Relaxed crystal structures

Rb3AuS2 (R-3c), relaxed in r2SCAN+rVV10:
{"group": "R-3c", "cell": {"a": 8.959, "c": 17.971}, "sites": [["Rb", "18e", 0.2836, 0, 0.25], ["Au", "6b", 0, 0, 0], ["S", "12c", 0, 0, 0.1288]]}

RbTlS (Pnma), relaxed in r2SCAN+rVV10:
{"group": "Pnma", "cell": {"a": 7.709, "b": 4.076, "c": 12.322}, "sites": [["Rb", "4c", -0.0378, 0.25, 0.7101], ["Tl", "4c", 0.2034, 0.25, 0.0416], ["S", "4c", 0.3489, 0.25, 0.3863]]}

RbTlS (F-43m), relaxed in r2SCAN+rVV10:
{"group": "F-43m", "cell": {"a": 7.489}, "sites": [["S", "4a", 0, 0, 0], ["Rb", "4c", 0.25, 0.25, 0.25], ["Tl", "4d", 0.75, 0.75, 0.75]]}

RbAuS (Pnma), relaxed in r2SCAN+rVV10:
{"group": "Pnma", "cell": {"a": 10.588, "b": 6.165, "c": 6.003}, "sites": [["Au", "4a", 0, 0, 0], ["S", "4c", -0.0788, 0.25, 0.2542], ["Rb", "4c", 0.1732, 0.25, 0.5714]]}

Rb2TlAuS2 (C2/c), relaxed in r2SCAN+rVV10:
{"group": "C2/c", "cell": {"a": 12.604, "b": 8.099, "c": 7.951, "beta": 107.91}, "sites": [["Rb", "8f", 0.8634, 0.1335, 0.9428], ["Tl", "4e", 0, 0.5367, 0.25], ["Au", "4c", 0.25, 0.25, 0], ["S", "8f", 0.1206, 0.2621, 0.1522]]}

Rb2TlAuS2 (Cc), relaxed in r2SCAN+rVV10:
{"group": "Cc", "cell": {"a": 13.586, "b": 8.48, "c": 7.914, "beta": 120.58}, "sites": [["Tl", "4a", 0.875, 0.1056, 0.975], ["Rb", "4a", 0.1386, 0.9056, 0.0074], ["Rb", "4a", 0.0051, 0.5243, 0.246], ["Au", "4a", 0.2693, 0.2742, 0.0058], ["S", "4a", 0.1628, 0.28, 0.1594], ["S", "4a", 0.8761, 0.7583, 0.8541]]}

Rb2TlAuS2 (C2), relaxed in r2SCAN+rVV10:
{"group": "C2", "cell": {"a": 13.087, "b": 8.304, "c": 7.826, "beta": 112.05}, "sites": [["Tl", "4c", 0.8792, 0.085, 0.7055], ["Rb", "4c", 0.1638, 0.8277, 0.7938], ["Rb", "2a", 0, 0.4963, 0], ["Rb", "2b", 0, 0.4374, 0.5], ["Au", "4c", 0.2504, 0.219, 0.7372], ["S", "4c", 0.1122, 0.1997, 0.853], ["S", "4c", 0.9001, 0.7518, 0.6519]]}

Rb2HgS2 (C2/m), relaxed in r2SCAN+rVV10:
{"group": "C2/m", "cell": {"a": 7.965, "b": 6.549, "c": 6.949, "beta": 105.93}, "sites": [["Rb", "4i", 0.3093, 0, 0.7194], ["Hg", "2a", 0, 0, 0], ["S", "4i", 0.2718, 0, 0.2304]]}

RbHgS (C2/c), relaxed in r2SCAN+rVV10:
{"group": "C2/c", "cell": {"a": 12.499, "b": 8.327, "c": 8.395, "beta": 106.5}, "sites": [["Rb", "8f", 0.8844, 0.1871, 0.9485], ["Hg", "4e", 0, 0.5036, 0.25], ["Hg", "4c", 0.25, 0.25, 0], ["S", "8f", 0.1461, 0.187, 0.1801]]}

RbAuS (P21/m), relaxed in r2SCAN+rVV10:
{"group": "P2_1/m", "cell": {"a": 15.945, "b": 6.291, "c": 5.579, "beta": 94.08}, "sites": [["Au", "2a", 0, 0, 0], ["Au", "4f", 0.3437, 0.0012, 0.5659], ["S", "2e", 0.9432, 0.25, 0.7284], ["S", "2e", 0.2882, 0.25, 0.8181], ["S", "2e", 0.5958, 0.25, 0.6741], ["Rb", "2e", 0.1184, 0.25, 0.4601], ["Rb", "2e", 0.4674, 0.25, 0.1603], ["Rb", "2e", 0.773, 0.25, 0.0153]]}

RbAuS (C2/c), relaxed in r2SCAN+rVV10:
{"group": "C2/c", "cell": {"a": 8.59, "b": 8.663, "c": 11.453, "beta": 108.66}, "sites": [["Au", "4a", 0, 0, 0], ["Au", "4d", 0.25, 0.25, 0.5], ["Rb", "8f", 0.2172, 0.407, 0.1661], ["S", "8f", 0.0347, 0.7521, 0.081]]}

Rb2HgS2 (Pa-3), relaxed in r2SCAN+rVV10:
{"group": "Pa-3", "cell": {"a": 9.23}, "sites": [["Hg", "4a", 0, 0, 0], ["S", "8c", 0.1443, 0.1443, 0.1443], ["Rb", "8c", 0.3483, 0.3483, 0.3483]]}

RbTlS (C2/m), relaxed in PBEsol:
{"group": "C2/m", "cell": {"a": 13.338, "b": 4.079, "c": 7.819, "beta": 104.29}, "sites": [["Rb", "2b", 0, 0.5, 0], ["Rb", "2d", 0, 0.5, 0.5], ["Tl", "4i", 0.7726, 0, 0.7981], ["S", "4i", 0.8688, 0, 0.1882]]}

Rb3CuAu2S3 (P21/m), relaxed in r2SCAN+rVV10:
{"group": "P2_1/m", "cell": {"a": 16.144, "b": 6.097, "c": 5.629, "beta": 94.82}, "sites": [["Cu", "2a", 0, 0, 0], ["Au", "4f", 0.3439, 0.0005, 0.5689], ["S", "2e", 0.9476, 0.25, 0.7679], ["S", "2e", 0.2837, 0.25, 0.814], ["S", "2e", 0.591, 0.25, 0.6661], ["Rb", "2e", 0.1117, 0.25, 0.462], ["Rb", "2e", 0.4641, 0.25, 0.1548], ["Rb", "2e", 0.7689, 0.25, -0.0039]]}

Rb2TlAuS2 (C2/c), relaxed in PBEsol:
{"group": "C2/c", "cell": {"a": 12.625, "b": 8.397, "c": 7.808, "beta": 109.85}, "sites": [["Rb", "8f", 0.1398, 0.1234, 0.5518], ["Tl", "4e", 0, 0.5309, 0.25], ["Au", "4c", 0.25, 0.25, 0], ["S", "8f", 0.1178, 0.2605, 0.1422]]}

Rb2TlAgS2 (C2), relaxed in r2SCAN:
{"group": "C2", "cell": {"a": 13.479, "b": 8.278, "c": 7.888, "beta": 111.5}, "sites": [["Tl", "4c", 0.8929, 0.085, 0.7102], ["Rb", "4c", 0.1661, 0.8205, 0.7879], ["Rb", "2a", 0, 0.4863, 0], ["Rb", "2b", 0, 0.4406, 0.5], ["Ag", "4c", 0.2529, 0.222, 0.7307], ["S", "4c", 0.1164, 0.1983, 0.848], ["S", "4c", 0.9079, 0.7549, 0.6642]]}

Rb5Au3S4 (C2), relaxed in PBEsol:
{"group": "C2", "cell": {"a": 13.58, "b": 9.379, "c": 7.452, "beta": 116.69}, "sites": [["Au", "2a", 0, 0.765, 0], ["Au", "4c", 0.2468, 0.7538, 0.2537], ["S", "4c", 0.1049, 0.7666, 0.3459], ["S", "4c", 0.3789, 0.7375, 0.1442], ["Rb", "2b", 0, 0.478, 0.5], ["Rb", "4c", 0.1685, 0.9059, 0.7904], ["Rb", "4c", 0.1255, 0.1188, 0.273]]}

Rb5Au3S4 (C2), relaxed in r2SCAN+rVV10:
{"group": "C2", "cell": {"a": 13.582, "b": 9.207, "c": 7.569, "beta": 117.72}, "sites": [["Au", "2a", 0, 0.765, 0], ["Au", "4c", 0.2502, 0.7625, 0.2525], ["S", "4c", 0.1085, 0.7689, 0.346], ["S", "4c", 0.3806, 0.7484, 0.1409], ["Rb", "2b", 0, 0.488, 0.5], ["Rb", "4c", 0.1625, 0.9107, 0.7844], ["Rb", "4c", 0.131, 0.1276, 0.2743]]}
